Relaxed surfaces of Ta4CN (C2/m)

Miller indices refer to the conventional cell with roughly a = 11.2 Å, b = 3.1 Å, c = 5.4 Å, beta = 118.7°. A slab's termination, or an adsorbate's site, needn't be the most stable one. Unless it was free, the lattice is the bulk crystal's, which may come from another functional.

A (20-1) slab (3 C, 3 N and 12 Ta atoms), relaxed in r2SCAN with the first 6 atoms held:
18
Lattice="3.1001 0 0 1.55 5.5791 0 0 0 27.0601" pbc="T T F"
Ta 3.1 4.519 12.159
C 1.55 3.002 12.353
Ta 3.1 1.485 12.546
Ta 1.55 3.247 14.513
N 3.1 1.714 14.707
Ta 1.55 0.18 14.901
C 3.102 0.034 7.501
Ta 1.553 1.519 7.605
Ta 3.102 4.155 7.881
Ta 3.102 0.235 9.825
N 3.101 4.279 9.999
Ta 1.548 2.747 10.192
Ta 3.1 1.943 16.88
C 1.55 0.426 17.065
Ta 1.55 4.484 17.202
Ta 1.549 0.541 19.195
Ta 3.097 3.155 19.415
N 1.548 4.635 19.5

A (111) slab (5 C, 5 N and 20 Ta atoms), relaxed in r2SCAN:
30
Lattice="5.7955 0 0 1.6619 5.9718 0 0 0 24.687" pbc="T T F"
C 5.013 1.827 7.506
N 5.855 4.811 7.539
Ta 1.067 2.928 7.628
Ta 1.892 5.902 7.615
Ta 4.022 3.718 7.84
Ta 3.189 0.727 7.873
Ta 5.177 1.786 9.841
Ta 6.008 4.768 9.855
N 3.299 0.7 9.99
C 4.13 3.683 9.985
Ta 2.242 2.609 10.16
Ta 3.073 5.58 10.168
Ta 3.521 0.632 12.173
Ta 4.348 3.624 12.161
N 2.477 2.534 12.343
C 3.308 5.52 12.343
Ta 0.606 1.445 12.526
Ta 1.433 4.437 12.514
Ta 2.713 2.459 14.527
Ta 3.543 5.46 14.519
C 0.824 1.386 14.701
N 1.655 4.369 14.697
Ta 4.742 0.301 14.832
Ta 5.573 3.282 14.846
Ta 0.932 1.35 16.847
Ta 1.765 4.341 16.814
N 4.895 0.257 17.148
Ta 3.887 2.14 17.059
Ta 4.724 5.138 17.072
C 5.736 3.241 17.181

A (100) slab (3 C, 3 N and 12 Ta atoms), relaxed in r2SCAN:
18
Lattice="3.1001 0 0 0 5.3679 0 0 0 27.1916" pbc="T T F"
Ta 0 1.77 7.49
Ta 1.55 4.461 7.474
N 1.55 2.673 8.706
C 0 5.351 8.697
Ta 1.55 0.877 9.931
Ta 0 3.576 9.942
Ta 1.55 4.447 12.34
Ta 0 1.773 12.357
C 1.55 2.667 13.596
N 0 5.351 13.596
Ta 0 3.562 14.835
Ta 1.55 0.887 14.851
Ta 0 1.759 17.249
Ta 1.55 4.458 17.261
N 1.55 2.662 18.486
C 0 5.351 18.495
Ta 1.55 0.874 19.717
Ta 0 3.565 19.701

A (40-1) slab (10 C, 10 N and 40 Ta atoms), relaxed in r2SCAN:
60
Lattice="6.2002 0 0 1.55 9.4178 0 0 0 28.8474" pbc="T T F"
N 3.101 7.5 7.642
Ta 1.54 8.537 8.221
Ta 4.658 8.546 8.219
Ta 3.101 3.35 8.426
Ta 6.197 3.352 8.42
C 1.543 4.779 8.694
C 4.657 4.78 8.696
Ta 3.101 6.192 9.234
Ta 6.2 6.173 9.374
Ta 1.547 1.044 9.614
Ta 4.65 1.063 9.618
N 3.102 2.529 10.295
N 6.198 2.542 10.293
Ta 1.555 3.995 10.854
Ta 4.646 3.998 10.857
Ta 1.552 8.232 11.031
Ta 4.649 8.233 11.031
C 1.55 0.228 11.633
C 4.651 0.236 11.639
Ta 3.1 1.661 12.211
Ta 6.201 1.657 12.211
Ta 3.1 5.935 12.417
Ta 6.2 5.942 12.424
N 1.551 7.366 13.024
N 4.65 7.366 13.022
Ta 3.101 8.805 13.639
Ta 6.2 8.805 13.63
Ta 1.549 3.669 13.844
Ta 4.651 3.669 13.847
C 3.1 5.077 14.424
C 6.2 5.077 14.424
Ta 1.549 6.486 15.001
Ta 4.651 6.486 15.003
Ta 3.099 1.35 15.208
Ta 6.2 1.35 15.217
N 1.55 2.788 15.825
N 4.65 2.788 15.823
Ta 3.1 4.22 16.431
Ta 6.2 4.212 16.423
Ta 3.1 8.494 16.636
Ta 6.199 8.497 16.636
C 3.1 0.509 17.214
C 6.199 0.5 17.209
Ta 1.551 1.921 17.816
Ta 4.649 1.922 17.816
Ta 1.554 6.156 17.99
Ta 4.645 6.159 17.994
N 3.098 7.625 18.553
N 6.202 7.612 18.555
Ta 1.55 9.092 19.229
Ta 4.653 9.11 19.233
Ta 6.2 3.981 19.474
Ta 3.099 3.963 19.614
C 1.543 5.374 20.152
C 4.657 5.375 20.153
Ta 3.099 6.804 20.421
Ta 6.203 6.802 20.427
Ta 1.542 1.608 20.629
Ta 4.66 1.617 20.626
N 3.099 2.654 21.205
